Relaxed structures from a DFT study of the reaction Si-C + CH3OH → Si-OCH3 + H-C of one molecule with one Si-C bond in hydrogenated amorphous silicon carbonitride (SiCN:H) with 39% H (modelled as Si36N22C28H54)

They can include metastable forms, forms that only their symmetry keeps from distorting, and reference structures, such as a clean host or a free molecule. Many lattices were held, and may come from another functional. Learned potentials proposed many of the starting structures, and made any amorphous part.

A cell of the film with the gas or its products, at a minimum along the reaction's path (29 C, 58 H, 22 N, 1 O and 36 Si atoms), relaxed in r2SCAN+rVV10:
146
Lattice="11.5693 0.2679 -0.4327 0.2692 11.4984 0.0281 -0.4302 0.0328 11.6362" pbc="T T T"
C 7.839 11.179 0.086
Si 8.784 1.088 0.293
H 8.241 3.502 0.263
C 5.337 6.996 0.307
N 4.929 3.082 0.371
H 0.367 3.556 0.55
H 0.477 5.447 0.619
H 11.379 8.553 0.696
H 3.527 9.834 0.681
C 0.153 2.511 0.76
H 8.138 6.187 0.835
H 9.86 6.628 0.785
Si 3.383 3.77 0.927
C 7.985 2.698 0.973
H 10.987 2.802 1.13
Si 3.639 6.883 1.055
H 6.096 7.062 1.094
C 0.696 8.934 1.108
H 4.75 10.916 1.053
C 5.019 0.349 1.214
Si 1.734 1.601 1.171
Si 0.316 10.766 1.174
C 8.964 6.592 1.421
C 10.137 0.39 1.533
Si 6.241 3.174 1.54
Si 6.945 11.102 1.786
N 1.752 11.512 1.824
H 10.684 1.282 1.87
H 8.551 2.951 1.889
H 6.388 4.607 1.92
C 3.328 5.289 1.942
O 8.561 7.895 1.851
C 2.873 2.496 2.253
H 9.155 5.92 2.269
H 9.282 8.309 2.35
H 4.031 9.005 2.288
H 11.538 6.941 2.407
H 4.247 5.144 2.537
C 3.433 8.104 2.473
Si 4.28 1.331 2.585
Si 1.623 8.523 2.689
N 6.24 9.864 2.824
N 7.756 0.443 2.941
N 5.687 2.298 2.958
H 6.764 8.999 2.972
Si 9.654 11.363 3.209
H 9.635 9.873 3.302
Si 2.088 5.553 3.412
C 0.882 6.968 3.367
Si 2.085 11.403 3.503
H 5.599 6.823 3.635
N 1.423 9.849 3.801
C 3.619 0.153 3.891
Si 2.055 2.728 3.89
N 1.108 4.181 3.892
Si 6.841 1.504 3.974
Si 4.268 7.386 4.02
N 1.006 1.333 4.121
Si 5.316 10.438 4.22
H 7.273 3.679 4.261
H 0.61 7.097 4.424
N 7.697 2.827 4.63
N 3.308 5.98 4.633
N 10.233 0.308 4.749
H 10.739 5.794 4.669
H 1.172 9.556 4.733
Si 11.343 1.657 4.885
N 10.468 3.161 4.898
H 5.418 4.476 4.959
C 5.879 0.442 5.144
Si -0.047 4.287 5.232
C 4.715 8.863 5.152
H 9.514 8.698 5.257
Si 4.131 1.126 5.448
C 3.196 2.839 5.426
Si 4.034 4.598 5.485
H 8.508 5.65 5.461
H 3.836 9.161 5.744
Si 8.922 3.206 5.767
H 5.48 8.524 5.869
H 8.31 9.837 5.875
H 6.484 0.28 6.045
C 9.295 9.398 6.07
H 1.493 10.223 6.219
Si 10.621 10.705 6.214
C 8.605 4.963 6.311
H 0.763 8.597 6.292
N 0.911 4.281 6.678
C 0.758 9.598 6.747
N 0.704 1.517 6.785
H 1.471 5.126 6.805
N 3.78 0.351 6.939
Si 1.876 2.844 6.861
H 7.66 4.993 6.867
H 9.393 5.349 6.967
H 9.233 8.819 6.998
H 4.475 10.922 6.999
N 8.504 2.192 7.171
N 4.041 5.004 7.164
H 7.548 2.545 7.325
H 4.152 5.978 7.428
H 7.158 11.079 7.943
C 10.597 11.575 7.903
H 5.471 2.968 7.966
Si 0.3 0.909 8.339
H 2.85 8.71 8.293
Si 8.778 1.003 8.406
Si 4.29 3.795 8.375
Si 1.633 9.572 8.396
Si 3.265 0.844 8.488
C 2.787 2.681 8.473
H 0.62 6.101 8.726
N 7.723 11.41 8.72
H 11.137 5.059 8.852
C 2.019 11.331 8.882
H 9.241 8.685 9.176
H 5.544 1.177 9.311
H 10.785 6.756 9.285
Si 10.872 10.423 9.427
N 0.158 2.235 9.518
H 4.616 4.471 9.646
C 0.013 5.752 9.566
N 0.584 8.953 9.663
C 4.638 0.768 9.763
H 6.623 9.353 9.844
Si 1.755 2.76 10.042
C 9.37 9.439 9.968
H 5.136 11.208 9.993
H 8.491 2.738 10.074
Si 7.741 10.308 10.104
C 8.966 1.748 10.165
Si 10.767 1.902 10.431
H 3.544 9.528 10.628
Si 1.877 11.333 10.712
H 9.619 8.881 10.877
N 1.972 4.138 11.106
Si 1.015 5.592 11.115
C 0.014 11.357 11.078
H 6.321 0.277 11.222
C 2.281 1.444 11.247
Si 1.335 8.585 11.223
H 5.117 6.149 11.323
H 5.005 7.919 11.314
C 2.724 9.793 11.304
Si 4.118 1.464 11.424
N 1.97 6.996 11.429

A cell of the film with the gas or its products, at a minimum along the reaction's path (29 C, 58 H, 22 N, 1 O and 36 Si atoms), relaxed in r2SCAN+rVV10:
146
Lattice="11.5693 0.2679 -0.4327 0.2692 11.4984 0.0281 -0.4302 0.0328 11.6362" pbc="T T T"
Si 4.661 1.213 -0.133
Si 8.817 1.025 0.107
H 8.323 10.256 0.087
H 8.183 3.376 0.295
C 5.329 6.967 0.268
H 5.716 7.992 0.265
N 5.023 2.866 0.46
H 0.467 3.475 0.593
H 0.513 5.302 0.605
H 11.337 8.492 0.657
H 3.482 9.749 0.721
C 0.252 2.429 0.782
H 6.069 6.324 0.756
C 8.006 2.521 0.968
Si 3.498 3.634 0.983
Si 3.661 6.816 1.096
C 0.665 8.859 1.08
H 4.826 10.633 1.099
Si 1.81 1.49 1.193
H 11.089 2.709 1.155
Si 0.307 10.694 1.159
C 5.433 11.514 1.337
H 8.734 7.586 1.375
C 10.096 0.316 1.474
O 7.786 9.383 1.539
Si 6.314 2.952 1.643
H 10.617 1.232 1.787
H 8.652 2.725 1.841
N 1.752 11.413 1.839
C 3.426 5.191 1.965
H 6.447 4.378 2.063
C 8.075 8.1 2.082
H 7.167 7.501 2.202
C 2.976 2.343 2.285
H 11.544 6.82 2.341
Si 6.899 10.589 2.268
H 4.009 8.937 2.364
C 3.412 8.033 2.528
Si 4.343 1.1 2.642
H 4.33 5.106 2.593
Si 1.583 8.443 2.67
N 5.761 2.041 3.035
H 8.593 8.178 3.046
Si 9.732 11.229 3.203
N 8.026 11.611 3.166
C 0.882 6.857 3.305
H 9.912 9.764 3.288
Si 2.12 5.462 3.378
N 6.019 9.635 3.377
Si 2.039 11.317 3.53
H 6.436 8.74 3.616
N 1.161 4.085 3.823
N 1.355 9.762 3.792
Si 2.099 2.631 3.887
H 5.541 6.892 3.899
C 3.818 11.567 4.018
N 1.009 1.274 4.113
Si 6.868 1.255 4.111
Si 4.144 7.368 4.162
H 0.601 6.972 4.361
H 10.814 5.763 4.574
Si 5.081 10.339 4.608
N 10.275 0.28 4.744
N 3.253 5.902 4.669
H 1.05 9.468 4.707
N 7.718 2.571 4.793
N 10.502 3.153 4.763
H 7.001 3.305 4.759
Si 11.357 1.643 4.874
H 5.391 4.424 4.886
H 8.43 5.597 4.985
Si 0.004 4.247 5.143
C 5.789 0.359 5.32
H 9.675 8.633 5.283
C 3.195 2.809 5.446
C 4.364 8.778 5.448
Si 4.077 1.119 5.501
Si 4.032 4.541 5.492
H 8.417 9.823 5.615
Si 9.005 3.261 5.688
C 8.543 5.053 5.929
H 3.412 8.991 5.945
C 9.349 9.392 6.005
H 5.044 8.395 6.226
H 1.556 10.152 6.201
Si 10.693 10.686 6.201
H 6.245 0.331 6.308
H 0.809 8.537 6.3
H 7.581 5.082 6.457
H 9.272 5.594 6.544
N 0.921 4.26 6.628
C 0.817 9.545 6.744
N 0.721 1.525 6.781
H 1.447 5.125 6.762
Si 1.894 2.836 6.878
H 9.122 8.873 6.939
N 3.698 0.314 6.964
H 4.353 10.869 7.016
N 4.124 4.938 7.167
N 9.103 2.61 7.298
H 7.787 11.231 7.285
H 4.209 5.912 7.439
H 9.696 3.255 7.833
H 5.534 2.874 7.94
C 10.7 11.574 7.872
N 7.859 11.668 8.203
Si 0.394 0.869 8.328
Si 8.974 1.199 8.3
H 2.894 8.639 8.311
Si 4.378 3.715 8.371
Si 1.685 9.512 8.398
Si 3.308 0.802 8.535
C 2.843 2.644 8.49
H 11.306 4.957 8.791
H 0.815 6.011 8.755
H 9.401 8.624 8.867
C 2.075 11.267 8.9
H 6.627 9.565 9.113
H 10.931 6.643 9.245
H 5.613 1.098 9.35
Si 10.911 10.389 9.357
N 0.284 2.176 9.547
Si 7.779 10.454 9.453
H 4.719 4.386 9.645
C 0.165 5.64 9.553
N 0.618 8.893 9.65
C 9.332 9.432 9.606
C 4.707 0.663 9.783
H 5.188 11.088 9.919
C 9.08 1.843 10.093
Si 1.878 2.675 10.09
H 8.678 2.867 10.057
Si 10.865 1.86 10.436
H 9.327 8.942 10.589
H 3.568 9.416 10.687
Si 1.903 11.238 10.721
H 4.809 6.665 10.864
Si 1.095 5.472 11.145
C 7.623 11.165 11.134
C 0.028 11.29 11.066
N 2.09 4.037 11.167
Si 1.329 8.498 11.224
C 2.38 1.308 11.287
C 2.723 9.692 11.33
H 6.579 11.342 11.363
N 1.976 6.914 11.485

A cell of the film after the reaction (29 C, 58 H, 22 N, 1 O and 36 Si atoms), relaxed in r2SCAN+rVV10:
146
Lattice="11.5693 0.2679 -0.4327 0.2692 11.4984 0.0281 -0.4302 0.0328 11.6362" pbc="T T T"
Si 4.666 1.216 -0.141
Si 8.822 1.025 0.099
H 8.329 10.255 0.077
C 5.329 6.975 0.243
H 8.191 3.377 0.29
H 5.727 7.996 0.272
N 5.029 2.868 0.453
H 0.462 3.477 0.6
H 6.063 6.309 0.708
H 11.342 8.492 0.65
H 3.492 9.74 0.704
C 0.254 2.427 0.777
H 0.617 5.293 0.782
C 8.012 2.521 0.961
Si 3.505 3.635 0.98
H 11.09 2.699 1.149
Si 3.664 6.819 1.076
C 0.671 8.857 1.069
H 4.83 10.636 1.093
Si 0.312 10.693 1.149
Si 1.816 1.493 1.186
C 5.437 11.517 1.329
H 8.817 7.625 1.435
C 10.101 0.314 1.465
O 7.793 9.386 1.534
Si 6.321 2.954 1.636
H 10.623 1.229 1.776
H 8.657 2.723 1.835
N 1.756 11.416 1.831
C 3.435 5.197 1.955
H 6.455 4.38 2.054
H 7.192 7.481 2.143
C 8.087 8.11 2.093
C 2.981 2.345 2.279
Si 6.904 10.594 2.26
H 11.544 6.83 2.369
H 4.016 8.938 2.35
C 3.418 8.034 2.513
Si 4.349 1.103 2.636
H 4.343 5.12 2.578
Si 1.59 8.446 2.66
N 5.767 2.044 3.029
H 8.53 8.198 3.094
Si 9.737 11.233 3.195
N 8.032 11.615 3.159
C 0.894 6.865 3.311
H 9.918 9.768 3.281
Si 2.129 5.466 3.369
N 6.024 9.639 3.367
Si 2.044 11.322 3.522
H 6.437 8.742 3.603
N 1.169 4.091 3.819
N 1.361 9.766 3.782
Si 2.105 2.636 3.881
H 5.551 6.895 3.883
C 3.822 11.57 4.012
N 1.015 1.279 4.107
Si 6.876 1.259 4.104
Si 4.153 7.369 4.148
H 0.636 6.987 4.373
H 10.824 5.773 4.569
Si 5.087 10.341 4.6
N 10.281 0.288 4.736
H 7.008 3.309 4.75
N 3.266 5.903 4.659
H 1.059 9.47 4.697
N 7.726 2.575 4.787
N 10.511 3.164 4.762
Si 11.363 1.651 4.868
H 5.402 4.423 4.876
H 8.437 5.605 4.975
Si 0.014 4.257 5.14
H 9.684 8.659 5.243
C 5.795 0.363 5.313
C 3.201 2.814 5.439
C 4.371 8.778 5.436
Si 4.082 1.122 5.494
Si 4.044 4.543 5.482
H 8.417 9.816 5.649
Si 9.011 3.269 5.682
C 8.548 5.061 5.92
H 3.417 8.987 5.932
C 9.368 9.389 5.996
H 5.05 8.393 6.214
H 1.566 10.162 6.19
Si 10.702 10.692 6.193
H 6.246 0.333 6.302
H 0.817 8.547 6.29
H 7.585 5.091 6.447
H 9.276 5.601 6.537
N 0.939 4.28 6.624
H 1.489 5.137 6.722
C 0.827 9.555 6.732
N 0.727 1.538 6.776
Si 1.903 2.845 6.874
H 9.18 8.839 6.921
N 3.7 0.321 6.956
H 4.337 10.868 7.004
N 4.137 4.94 7.157
N 9.114 2.616 7.291
H 7.777 11.249 7.274
H 4.222 5.914 7.428
H 9.733 3.247 7.816
H 5.543 2.878 7.946
C 10.706 11.579 7.862
N 7.863 11.678 8.195
Si 0.4 0.875 8.321
Si 8.98 1.204 8.292
H 2.903 8.648 8.3
Si 4.386 3.722 8.368
Si 1.692 9.518 8.387
Si 3.313 0.807 8.528
C 2.85 2.65 8.486
H 0.459 5.399 8.793
H 9.4 8.629 8.855
C 2.08 11.271 8.892
H 6.63 9.574 9.096
H 5.619 1.1 9.345
H 11.013 6.781 9.29
Si 10.915 10.393 9.345
H 10.761 5.019 9.395
Si 7.782 10.46 9.441
N 0.288 2.179 9.541
H 4.722 4.399 9.64
N 0.62 8.893 9.633
C 9.335 9.437 9.595
C 4.712 0.666 9.776
C -0.052 5.541 9.75
H 5.191 11.09 9.912
C 9.085 1.844 10.086
Si 1.88 2.68 10.086
H 8.683 2.868 10.05
Si 10.871 1.861 10.428
H 9.326 8.945 10.577
H 3.568 9.414 10.668
Si 1.909 11.239 10.712
H 4.8 6.709 10.83
C 7.627 11.165 11.126
C 0.033 11.29 11.057
N 2.088 4.034 11.172
Si 1.074 5.456 11.219
Si 1.33 8.494 11.208
C 2.385 1.309 11.28
C 2.726 9.687 11.315
H 6.583 11.341 11.357
N 1.973 6.908 11.462

A cell of the film with the gas or its products, at a minimum along the reaction's path (29 C, 58 H, 22 N, 1 O and 36 Si atoms), relaxed in r2SCAN+rVV10:
146
Lattice="11.2074 -0.1609 0 -0.1613 11.5685 -0.4409 -0.002 -0.445 11.0987" pbc="T T T"
C 5.462 8.316 -0.2
C 0.916 7.93 -0.15
Si 3.655 2.11 0.035
H 0.002 8.472 0.136
N 3.249 3.798 0.269
N 8.048 6.789 0.251
N 6.45 10.933 0.321
C 5.547 2.365 0.401
Si 4.578 6.823 0.454
Si 7.373 5.232 0.603
H 1.433 7.59 0.742
H 6.184 0.274 0.83
N 5.623 5.428 0.753
H 9.982 10.601 0.757
N 8.975 10.53 0.88
Si 2.793 10.985 0.907
H 8.481 7.268 1.036
Si 4.788 3.964 1.125
Si 5.719 9.608 1.067
H 5.823 1.794 1.297
N 3.137 1.15 1.381
H 0.564 11.202 1.487
N 4.214 10.185 1.734
H 2.918 8.019 1.788
H 0.362 2.028 1.902
C 3.601 7.193 1.975
C 1.355 10.685 2.037
N 6.982 9.06 2.097
H 1.075 9.627 2.123
H 3.017 6.298 2.213
C 8.007 4.623 2.252
H 9.102 4.575 2.293
Si 8.49 9.825 2.421
H 7.628 3.61 2.453
H 0.72 4.571 2.488
H 6.823 8.205 2.626
H 9.425 8.702 2.73
H 10.384 10.83 2.694
C 4.191 3.584 2.827
H 4.201 7.463 2.84
Si 3.439 1.874 2.99
H 3.459 4.359 3.086
H 7.655 5.267 3.068
Si 0.434 2.406 3.339
H 5.715 1.194 3.378
N 0.485 4.122 3.368
Si 4.416 10.686 3.398
H 4.976 3.624 3.583
H 1.445 6.942 3.561
C 4.758 0.923 3.846
Si 1.547 11.344 3.791
H 9.373 2.03 3.908
H 5.704 7.442 3.879
N 8.425 10.785 3.982
C 1.957 1.674 4.147
N 10.254 1.61 4.208
H 4.013 6.079 4.21
N 2.931 10.481 4.316
Si 10.176 -0.116 4.404
N 5.763 10.048 4.362
C 1.409 6.666 4.623
H 7.144 1.867 4.743
Si 0.56 5.009 4.847
H 9.378 5.503 4.785
N 0.183 11.105 4.91
H 5.135 4.611 4.984
Si 5.655 8.423 4.998
H 0.845 7.459 5.107
Si 7.077 11.036 5.085
Si 3.178 6.713 5.229
H 10.105 7.603 5.297
H 8.03 8.042 5.32
H 9.644 3.913 5.506
C 10.018 4.944 5.479
C 6.828 1.321 5.642
Si 4.972 1.234 5.666
C 3.958 8.336 5.82
Si 2.192 2.482 5.885
Si 3.361 10.136 5.947
N 1.531 4.097 5.961
C 7.183 7.88 5.993
H 7.286 4.529 6.107
H 7.078 6.795 6.136
H 9.615 9.107 6.09
C 10.259 8.234 6.179
H 0.085 8.749 6.194
Si 4.858 4.326 6.407
C 3.998 2.6 6.492
H 9.883 5.369 6.477
H 9.484 1.861 6.622
N 4.654 -0.136 6.775
H 0.15 2.139 6.923
C 6.685 4.119 6.93
C 3.647 5.761 6.868
C 7.276 10.613 6.976
Si 0.703 -0.145 7.066
C 1.103 1.653 7.175
Si 7.197 2.314 7.175
C 2.028 10.402 7.22
Si 2.034 4.969 7.379
Si 4.131 7.47 7.444
O 9.925 7.558 7.384
H 1.595 9.415 7.395
C 8.944 1.846 7.576
H 1.048 6.085 7.595
H 10.661 6.975 7.625
Si 7.137 8.814 7.62
H 6.943 4.707 7.817
C 10.358 10.892 7.846
H 10.284 9.814 8.019
Si 5.825 -0.209 8.072
N 5.605 8.099 8.084
Si 8.8 0.108 8.308
Si 4.413 2.239 8.322
H 9.488 2.463 8.301
C 6.112 1.564 8.512
N 1.993 3.949 8.795
N 3.205 8.086 8.829
H 0.656 8.774 8.789
Si 2.919 11.001 8.828
Si 1.544 2.25 8.864
N 4.608 3.826 8.99
C 4.728 10.56 9.038
H 10.976 -0.287 9.218
H 6.889 6.219 9.216
H 9.036 8.568 9.279
C 3.089 1.297 9.398
H 7.915 4.045 9.418
H 5.525 4.068 9.353
Si 4.747 8.748 9.421
C 7.967 8.803 9.4
H 3.226 6.593 9.699
Si 1.781 8.589 9.726
H 0.426 2.079 9.836
Si 3.252 4.301 9.94
C 8.304 0.433 10.137
Si 6.93 1.844 10.188
Si 7.155 7.298 10.203
N 2.334 10.141 10.34
H 5.118 -0.399 10.356
C 7.852 3.515 10.377
N 3.39 5.886 10.42
H 0.593 6.592 10.397
H 9.21 0.895 10.572
H 8.905 3.282 10.611
Si 7.932 10.358 10.592

A cell of the film with the gas or its products, at a minimum along the reaction's path (29 C, 58 H, 22 N, 1 O and 36 Si atoms), relaxed in r2SCAN+rVV10:
146
Lattice="11.2074 -0.1609 0 -0.1613 11.5685 -0.4409 -0.002 -0.445 11.0987" pbc="T T T"
C 5.471 8.392 -0.259
C 1 8.008 -0.158
Si 3.68 2.174 -0.037
H 0.061 8.517 0.108
N 3.271 3.859 0.211
N 8.057 6.866 0.197
C 5.576 2.429 0.323
N 6.468 11.014 0.254
Si 4.592 6.889 0.392
Si 7.393 5.301 0.535
H 6.177 0.345 0.726
N 5.645 5.494 0.684
H 1.541 7.755 0.748
H 10 10.679 0.678
N 8.995 10.604 0.803
Si 2.814 11.056 0.835
H 8.497 7.34 0.983
Si 5.735 9.688 1
Si 4.816 4.026 1.054
H 5.854 1.862 1.221
N 3.166 1.218 1.313
H 0.589 11.306 1.415
N 4.23 10.254 1.666
H 0.425 2.167 1.813
H 3.005 8.12 1.806
C 3.646 7.25 1.935
N 7.002 9.141 2.024
H 1.073 9.717 2.042
C 1.371 10.771 1.962
H 9.139 4.641 2.2
C 8.043 4.681 2.174
H 3.022 6.379 2.164
Si 8.513 9.904 2.35
H 7.673 3.663 2.368
H 0.796 4.683 2.442
H 6.85 8.28 2.544
H 10.39 10.867 2.615
H 9.435 8.77 2.659
C 4.242 3.641 2.76
H 4.287 7.454 2.79
Si 3.469 1.941 2.922
H 3.528 4.424 3.042
H 7.699 5.314 3.001
H 5.735 1.245 3.31
Si 0.48 2.506 3.26
N 0.547 4.23 3.316
Si 4.432 10.745 3.333
H 5.044 3.663 3.501
H 1.229 7.255 3.744
C 4.778 0.98 3.779
H 9.405 2.069 3.751
H 5.763 7.469 3.851
N 8.442 10.872 3.904
N 10.286 1.677 4.088
C 1.984 1.751 4.078
H 3.847 6.124 4.135
Si 1.733 -0.152 4.157
N 2.946 10.537 4.245
Si 10.2 -0.048 4.317
N 5.784 10.105 4.294
H 7.154 1.936 4.669
Si 0.557 5.088 4.816
C 1.305 6.817 4.751
N 0.203 11.169 4.821
H 5.146 4.714 4.899
H 9.431 5.808 4.913
Si 5.705 8.483 4.942
H 9.492 4.053 4.989
Si 7.093 11.107 5.011
Si 3.129 6.806 5.208
H 8.149 8.247 5.298
C 9.973 4.963 5.361
H 0.738 7.48 5.42
Si 4.983 1.304 5.595
C 6.84 1.392 5.569
Si 2.204 2.553 5.822
C 4 8.4 5.76
N 1.535 4.168 5.915
C 7.289 7.985 5.932
Si 3.376 10.197 5.879
H 7.301 4.61 6.044
H 7.236 6.891 6.022
Si 4.868 4.406 6.319
C 4.013 2.677 6.417
H 9.83 4.966 6.443
H 9.5 1.945 6.537
H 9.881 7.006 6.583
N 4.656 -0.061 6.703
C 3.668 5.826 6.814
H 0.163 2.193 6.859
C 6.693 4.188 6.856
C 7.272 10.69 6.901
Si 0.713 -0.1 6.977
C 1.116 1.703 7.107
Si 7.213 2.381 7.101
C 2.034 10.449 7.146
Si 2.052 5.041 7.337
H 1.584 9.463 7.305
Si 4.161 7.53 7.386
C 8.964 1.91 7.494
O 10.159 7.33 7.451
H 10.145 9.752 7.492
H 1.111 6.165 7.558
Si 7.16 8.901 7.561
C 10.316 10.828 7.647
H 6.925 4.771 7.754
Si 5.832 -0.135 7.996
N 5.638 8.161 8.02
Si 8.818 0.16 8.21
H 9.51 2.517 8.227
Si 4.428 2.313 8.251
H 10.506 5.455 8.348
H 8.8 5.987 8.302
C 6.128 1.637 8.438
C 9.837 6.324 8.412
N 2.004 3.999 8.744
H 10.769 10.889 8.655
Si 1.559 2.297 8.798
N 3.232 8.151 8.765
H 0.666 8.835 8.752
Si 2.931 11.06 8.753
N 4.621 3.892 8.932
C 4.745 10.627 8.962
H 6.86 6.284 9.191
H 9.061 8.683 9.223
C 3.11 1.357 9.326
H 5.538 4.137 9.292
H 7.92 4.114 9.338
C 7.984 8.876 9.334
H 9.952 6.763 9.401
Si 4.768 8.818 9.353
H 3.246 6.654 9.636
Si 1.805 8.653 9.665
H 0.438 2.103 9.764
Si 3.265 4.361 9.882
C 8.338 0.498 10.046
Si 6.956 1.912 10.108
Si 7.156 7.376 10.155
H 5.126 -0.325 10.276
C 7.874 3.589 10.301
N 2.359 10.211 10.271
N 3.407 5.948 10.359
H 0.733 6.62 10.449
H 9.246 0.958 10.476
H 8.932 3.363 10.522
Si 7.949 10.438 10.522

A cell of the film with the gas or its products, at a minimum along the reaction's path (29 C, 58 H, 22 N, 1 O and 36 Si atoms), relaxed in r2SCAN+rVV10:
146
Lattice="11.2074 -0.1609 0 -0.1613 11.5685 -0.4409 -0.002 -0.445 11.0987" pbc="T T T"
H 9.433 9.125 -0.294
C 5.604 8.308 -0.214
Si 8.009 11.068 -0.243
H 0.138 8.383 -0.077
Si 3.69 2.082 -0.012
N 3.271 3.776 0.192
N 6.373 11.026 0.224
C 5.566 2.374 0.38
Si 4.639 6.821 0.405
H 1.427 7.269 0.448
N 8.076 6.705 0.602
Si 7.371 5.136 0.731
H 6.064 0.336 0.82
N 5.634 5.415 0.801
Si 2.798 10.946 0.844
Si 5.756 9.673 1.012
Si 4.768 3.957 1.104
N 3.114 1.124 1.319
H 5.873 1.826 1.28
H 8.685 7.037 1.342
N 8.817 11.288 1.27
H 2.803 8.023 1.412
H 0.51 10.978 1.432
N 4.232 10.192 1.682
H 9.786 0.325 1.785
H 2.767 6.305 1.835
C 3.413 7.189 1.756
H 0.219 2.031 1.964
N 7.111 9.233 2.003
C 1.371 10.598 1.992
H 1.215 9.518 2.13
C 7.926 4.343 2.332
H 7.113 8.269 2.33
H 7.581 3.302 2.401
H 9.02 4.329 2.419
H 0.605 4.599 2.535
H 9.548 8.964 2.501
Si 8.545 10.074 2.473
H 3.774 7.455 2.736
C 4.059 3.611 2.766
H 10.472 10.949 2.784
Si 3.389 1.879 2.928
H 3.27 4.362 2.895
H 7.518 4.886 3.194
H 5.708 1.285 3.304
H 5.305 7.758 3.325
Si 4.431 10.767 3.312
Si 0.386 2.419 3.397
N 0.413 4.14 3.42
H 4.755 3.721 3.597
H 1.266 7.07 3.705
Si 1.55 11.309 3.744
C 4.759 0.997 3.777
C 1.933 1.651 4.108
H 3.898 6.095 4.088
N 8.515 10.766 4.11
H 9.367 2.059 4.157
N 5.781 10.136 4.235
N 2.974 10.514 4.258
N 10.272 1.637 4.367
Si 10.238 -0.093 4.529
Si 5.512 8.459 4.598
H 7.206 1.842 4.701
C 1.322 6.703 4.74
H 7.883 7.972 4.694
H 5.232 4.578 4.908
Si 0.541 4.998 4.916
N 0.25 11.049 4.944
H 9.317 5.357 5.049
Si 7.094 11.037 5.064
Si 3.15 6.712 5.193
H 0.78 7.435 5.351
C 7.027 7.79 5.354
H 6.949 6.708 5.535
Si 5.009 1.235 5.604
C 6.861 1.314 5.6
H 9.739 3.791 5.743
C 10.05 4.84 5.68
C 4 8.331 5.717
H 9.646 7.254 5.789
Si 2.229 2.455 5.854
N 1.6 4.08 5.932
Si 3.409 10.135 5.881
H 7.356 4.489 6.073
H 9.853 8.99 6.064
Si 4.922 4.294 6.333
C 4.042 2.58 6.443
H 9.546 1.786 6.613
C 9.774 8.014 6.558
N 4.715 -0.149 6.709
H 9.999 5.259 6.689
C 3.736 5.738 6.783
H 0.198 2.1 6.916
C 6.742 4.091 6.892
C 7.321 10.493 6.904
Si 7.237 8.582 7.011
Si 0.779 -0.185 7.081
Si 7.25 2.28 7.143
H 10.701 7.812 7.105
C 1.158 1.62 7.157
C 2.106 10.367 7.179
Si 2.122 4.954 7.343
Si 4.31 7.434 7.314
H 1.669 9.373 7.304
O 8.701 7.969 7.5
C 8.982 1.762 7.55
H 1.155 6.066 7.581
H 6.985 4.7 7.77
N 5.871 7.992 7.925
C 10.422 10.854 7.862
Si 5.892 -0.282 8.002
H 10.387 9.782 8.071
Si 8.836 0.018 8.286
Si 4.477 2.177 8.264
H 9.524 2.359 8.295
C 6.178 1.5 8.464
H 0.872 8.66 8.628
N 2.086 3.912 8.74
N 3.441 8.039 8.725
Si 1.626 2.217 8.833
Si 3.014 10.929 8.783
N 4.699 3.757 8.936
C 4.825 10.476 8.938
H 11.013 -0.282 9.228
H 8.785 8.876 9.219
C 3.165 1.235 9.349
H 5.616 4.005 9.289
H 7.381 6.501 9.338
Si 5.005 8.671 9.294
H 7.84 4.157 9.47
H 3.462 6.537 9.523
Si 1.968 8.483 9.6
H 0.522 2.068 9.824
H 5.104 11.068 9.807
Si 3.348 4.267 9.865
H 0.594 6.568 10.015
C 8.358 0.482 10.116
Si 6.957 1.859 10.155
N 3.561 5.859 10.281
C 8.494 8.899 10.271
N 2.421 10.051 10.273
H 9.286 0.999 10.425
C 7.847 3.549 10.385
H 8.919 3.337 10.54
Si 7.429 7.373 10.534
C 0.994 7.331 10.696
